Relaxed point defects in Be2AgAlS4 (I-4)

Each is one defect in a periodic cell, named by the atoms that it adds and removes. Nearby atoms may have rearranged, and its site needn't be the most stable one. Unless it was free, the lattice is the bulk crystal's, which may come from another functional.

P in place of one S atom (Ag6Al6Be12PS23, charge +1), loosely relaxed in r2SCAN:
48
Lattice="2.6195 -7.8585 -5.0911 2.6195 7.8585 -5.0911 7.8585 -2.6195 5.0911" pbc="T T T"
Ag 5.132 -2.546 -7.565
Be 7.846 0.006 -7.638
S 3.64 1.212 -6.442
S 3.741 -4.076 -6.318
S 6.741 -1.22 -6.325
Al 5.126 0.004 -5.219
Be 2.623 -7.848 -5.085
Be 7.83 -2.569 -5.054
Al 5.219 -5.24 -5.041
P 6.163 1.834 -4.094
S 3.996 -1.505 -3.963
S 4.471 3.326 -4.013
S 4.017 -6.77 -3.876
S 6.445 -3.695 -3.908
S 11.665 -3.683 -3.902
S 9.136 -1.382 -3.846
Ag 7.819 -5.26 -2.574
Ag 2.622 -5.204 -2.57
Be 10.361 -2.6 -2.613
Be 5.262 -2.539 -2.629
Ag 7.591 0.354 -2.608
Ag 2.62 -0.041 -2.515
Ag 7.873 5.192 -2.524
Be 5.325 2.545 -2.171
S 4.193 -3.759 -1.329
S 9.368 -9.074 -1.183
S 6.301 -6.632 -1.192
S 9.35 -3.844 -1.249
S 6.365 -1.352 -1.247
S 9.387 1.406 -1.187
S 1.113 -1.466 -1.135
S 4.105 1.349 -1.094
S 6.38 3.868 -1.069
Be 5.254 -5.114 -0.085
Be 10.398 -0.153 -0.111
Al 7.833 -7.84 -0.008
Be 10.461 -5.248 -0.045
Al 2.75 -2.605 -0.046
Al 7.861 -2.619 -0.044
Be 5.256 -0.044 0.047
Al 7.88 2.594 0.066
S 9.064 -6.327 1.167
S 6.664 -4.119 1.177
S 3.851 -1.116 1.245
S 9.082 -1.139 1.2
S 6.655 1.071 1.225
Be 7.88 -5.241 2.529
Be 7.857 -0.039 2.543

P in place of one S atom (Ag16Al16Be32PS63, charge -1), relaxed in r2SCAN:
128
Lattice="0 -10.478 -10.1823 -10.478 0 -10.1823 10.478 0 -10.1823" pbc="T T T"
Ag -0.001 -7.868 -27.984
S -1.539 -9.277 -26.661
Al -5.233 -10.475 -25.453
Al 5.214 -10.475 -25.451
Be -2.605 -7.862 -25.464
Al 0.001 -5.261 -25.46
Al 0.052 -10.424 -25.403
Be 2.598 -7.874 -25.434
S -4.034 -8.954 -24.256
S -1.228 -6.742 -24.259
P 1.238 -8.904 -24.216
Ag 2.575 -10.444 -22.993
Ag -2.586 -10.475 -22.932
Be -5.235 -7.858 -22.906
Be 0.011 -7.857 -22.91
Be 5.23 -7.857 -22.906
Ag 2.612 -5.271 -22.925
Be 0.002 -2.627 -22.908
S -6.341 -9.067 -21.562
S 4.148 -9.078 -21.558
S -4.143 -6.644 -21.556
S -1.101 -3.824 -21.552
S -1.115 -9.05 -21.538
S 1.079 -6.624 -21.53
Be -10.475 -10.476 -20.359
Be -0.002 -10.473 -20.378
Be 5.238 -10.465 -20.366
Al -7.86 -7.857 -20.357
Al -2.621 -7.858 -20.35
Al 2.612 -7.861 -20.393
Al 7.859 -7.856 -20.358
Be 0.005 -5.232 -20.346
S -9.06 -9.381 -19.165
S -3.829 -9.384 -19.163
S 1.414 -9.379 -19.172
S 6.654 -9.379 -19.168
S -6.66 -6.325 -19.168
S -1.418 -6.326 -19.152
S 3.822 -6.338 -19.174
S -3.825 -4.14 -19.168
S 1.42 -4.133 -19.158
S -1.42 -1.087 -19.166
Be 2.619 -10.471 -17.822
Be 7.855 -10.464 -17.807
Ag 0.004 -7.86 -17.84
Ag 5.238 -7.857 -17.841
Ag -5.237 -7.847 -17.842
Be -2.621 -5.235 -17.81
Be 2.626 -5.237 -17.818
Ag -0.01 -2.614 -17.833
Be 2.622 -0.01 -17.803
S -6.738 -9.272 -16.495
S -1.518 -9.268 -16.473
S 3.72 -9.264 -16.471
S -8.951 -6.423 -16.494
S -3.716 -6.446 -16.473
S 1.519 -6.446 -16.473
S 6.754 -6.447 -16.479
S -6.751 -4.017 -16.471
S -1.522 -4.027 -16.47
S 3.725 -4.031 -16.471
S -3.724 -1.211 -16.471
S 1.522 -1.227 -16.49
Be -2.624 -7.86 -15.271
Be 2.621 -7.853 -15.271
Al -5.232 -5.232 -15.266
Al 0.001 -5.229 -15.273
Al 5.246 -5.235 -15.276
Be -7.86 -2.621 -15.269
Be -2.611 -2.61 -15.261
Be 2.617 -2.601 -15.282
S -4.036 -8.954 -14.077
S 1.203 -8.953 -14.075
S -1.204 -6.759 -14.077
S 4.037 -6.758 -14.075
S -6.416 -6.745 -14.084
S -9.272 -3.72 -14.077
S -4.031 -3.706 -14.072
S 1.202 -3.711 -14.078
S 6.446 -3.714 -14.077
S -6.443 -1.52 -14.072
S -1.207 -1.535 -14.091
S 4.038 -1.533 -14.07
Ag -2.622 -10.476 -12.75
Be -0.002 -7.854 -12.722
Ag -2.62 -5.234 -12.741
Ag 2.617 -5.232 -12.75
Ag 7.854 -5.229 -12.741
Be -5.236 -2.617 -12.719
Be -0.007 -2.6 -12.731
Be 5.239 -2.615 -12.733
S -1.102 -9.069 -11.382
S -4.134 -6.647 -11.378
S 1.101 -6.644 -11.38
S -6.343 -3.831 -11.385
S -1.1 -3.827 -11.382
S 4.142 -3.826 -11.386
S -9.376 -1.41 -11.382
S -4.131 -1.401 -11.384
S 1.106 -1.416 -11.372
S 6.338 -1.406 -11.383
Be -5.24 -5.239 -10.182
Be -0.003 -5.234 -10.177
Be 5.234 -5.236 -10.181
Al -7.856 -2.621 -10.179
Al -2.616 -2.614 -10.183
Al 2.617 -2.61 -10.187
Al 7.857 -2.61 -10.178
Be -5.237 -0.002 -10.18
S -1.412 -6.337 -8.981
S -3.823 -4.137 -8.989
S 1.417 -4.136 -8.992
S -6.652 -1.097 -8.992
S -1.417 -1.095 -8.983
S 3.827 -1.091 -8.985
Ag -5.238 -2.617 -7.653
Ag 0.001 -2.621 -7.656
Ag 5.241 -2.616 -7.656
Be -2.618 -5.235 -7.634
Be 2.612 -5.222 -7.632
Be -2.626 -0.004 -7.631
S -1.518 -4.023 -6.294
S -3.724 -1.21 -6.284
S 1.519 -1.206 -6.292
Be -2.62 -2.621 -5.094
Al -0.001 0 -5.091
S -1.202 -1.523 -3.894
Ag 2.62 0 -2.56

P in place of one S atom (Ag16Al16Be32PS63, atomic moments summing to 0.6 μB), relaxed in r2SCAN:
128
Lattice="0 -10.478 -10.1823 -10.478 0 -10.1823 10.478 0 -10.1823" pbc="T T T"
S -1.533 -9.288 -26.676
Be -2.603 -7.889 -25.457
S -4.03 -8.962 -24.252
S -1.139 -6.828 -24.262
P 1.187 -8.891 -24.237
Ag -2.583 -5.286 -22.962
Ag 2.591 -10.445 -22.933
Be -5.236 -7.864 -22.904
Ag 2.613 -5.267 -22.92
Be 0.003 -2.626 -22.903
Be 0.025 -7.882 -22.772
S -6.339 -9.071 -21.56
S 4.114 -9.038 -21.581
S -4.134 -6.644 -21.569
S -1.11 -3.837 -21.568
S -1.132 -9.069 -21.506
S 1.089 -6.612 -21.5
Be 5.225 -10.467 -20.378
Be 5.24 -5.234 -20.355
Al 2.619 -2.619 -20.358
Be -0.017 -10.473 -20.34
Al -2.64 -7.849 -20.328
Al 2.609 -7.835 -20.337
Be -0.013 -5.216 -20.328
S -9.059 -9.386 -19.166
S -3.835 -9.39 -19.152
S 1.412 -9.378 -19.158
S 6.639 -9.377 -19.181
S -6.655 -6.325 -19.178
S -3.829 -4.138 -19.174
S 1.416 -4.132 -19.15
S -1.427 -1.094 -19.178
S -1.426 -6.324 -19.144
S 3.831 -6.328 -19.148
Be 2.618 -10.475 -17.81
Ag -10.474 -7.868 -17.827
Ag -0.005 -7.855 -17.827
Ag 5.25 -7.858 -17.822
Ag -5.245 -7.845 -17.841
Be -2.63 -5.23 -17.808
Be 2.621 -5.231 -17.803
Be 7.865 -5.244 -17.805
Ag -0.023 -2.615 -17.838
Be 2.62 -0.007 -17.808
S -6.742 -9.271 -16.483
S -1.522 -9.269 -16.466
S 3.72 -9.265 -16.468
S 6.773 -6.457 -16.454
S -8.94 -6.443 -16.491
S -3.721 -6.447 -16.473
S 1.518 -6.446 -16.468
S -6.756 -4.015 -16.476
S -1.527 -4.026 -16.469
S 3.727 -4.029 -16.459
S -3.732 -1.214 -16.477
S 1.516 -1.226 -16.483
Al -5.234 -10.47 -15.281
Be -2.619 -7.854 -15.271
Be 2.616 -7.858 -15.267
Be -7.835 -7.85 -15.267
Al -10.451 -5.255 -15.27
Al -5.23 -5.223 -15.279
Al -0.005 -5.236 -15.272
Al 5.245 -5.245 -15.263
Be -7.856 -2.617 -15.267
Be -2.634 -2.624 -15.272
Be 2.607 -2.618 -15.283
Be 7.863 -2.626 -15.262
Al -5.239 -0.001 -15.269
Al -0.006 -0.013 -15.264
S 1.201 -8.953 -14.072
S -4.035 -8.949 -14.076
S -1.205 -6.759 -14.073
S 4.036 -6.767 -14.072
S -6.419 -6.735 -14.085
S -9.266 -3.722 -14.069
S -4.04 -3.708 -14.07
S 1.196 -3.711 -14.078
S 6.447 -3.721 -14.064
S -6.443 -1.522 -14.069
S -1.231 -1.546 -14.087
S 4.019 -1.508 -14.083
Ag -2.615 -10.476 -12.754
Ag -2.62 -5.233 -12.751
Ag 2.612 -5.243 -12.755
Be -0.002 -7.856 -12.721
Be -5.234 -7.834 -12.736
Be -5.241 -2.617 -12.714
Be -0.025 -2.621 -12.738
Be 5.232 -2.612 -12.729
Ag -2.6 -0.002 -12.743
S -1.102 -9.069 -11.38
S -4.139 -6.641 -11.377
S 1.098 -6.645 -11.378
S -6.343 -3.834 -11.376
S -1.103 -3.828 -11.377
S 4.128 -3.824 -11.392
S -9.378 -1.413 -11.378
S -4.135 -1.407 -11.374
S 1.077 -1.39 -11.399
S 6.33 -1.397 -11.392
Al -2.618 -7.854 -10.182
Al 2.618 -7.859 -10.18
Be -0.004 -5.238 -10.179
Be 5.237 -5.232 -10.191
Al -2.621 -2.62 -10.173
Al 2.613 -2.613 -10.191
Al 7.848 -2.615 -10.192
Be -10.477 0 -10.18
Be -5.242 -0.003 -10.176
S -1.412 -6.337 -8.979
S -3.82 -4.145 -8.974
S 1.413 -4.132 -8.992
S -6.654 -1.097 -8.984
S -1.417 -1.105 -8.967
S 3.813 -1.087 -8.997
Ag -5.242 -2.619 -7.654
Ag 5.232 -2.613 -7.67
Be 2.627 -5.225 -7.642
Ag -0.002 -2.632 -7.637
Be -2.623 -0.005 -7.622
Be 7.839 -0.003 -7.645
S -1.512 -4.044 -6.269
S -3.718 -1.219 -6.281
S 1.518 -1.211 -6.287
Al 0 0 -5.085
S -1.2 -1.528 -3.89
Ag 2.617 -0.001 -2.56
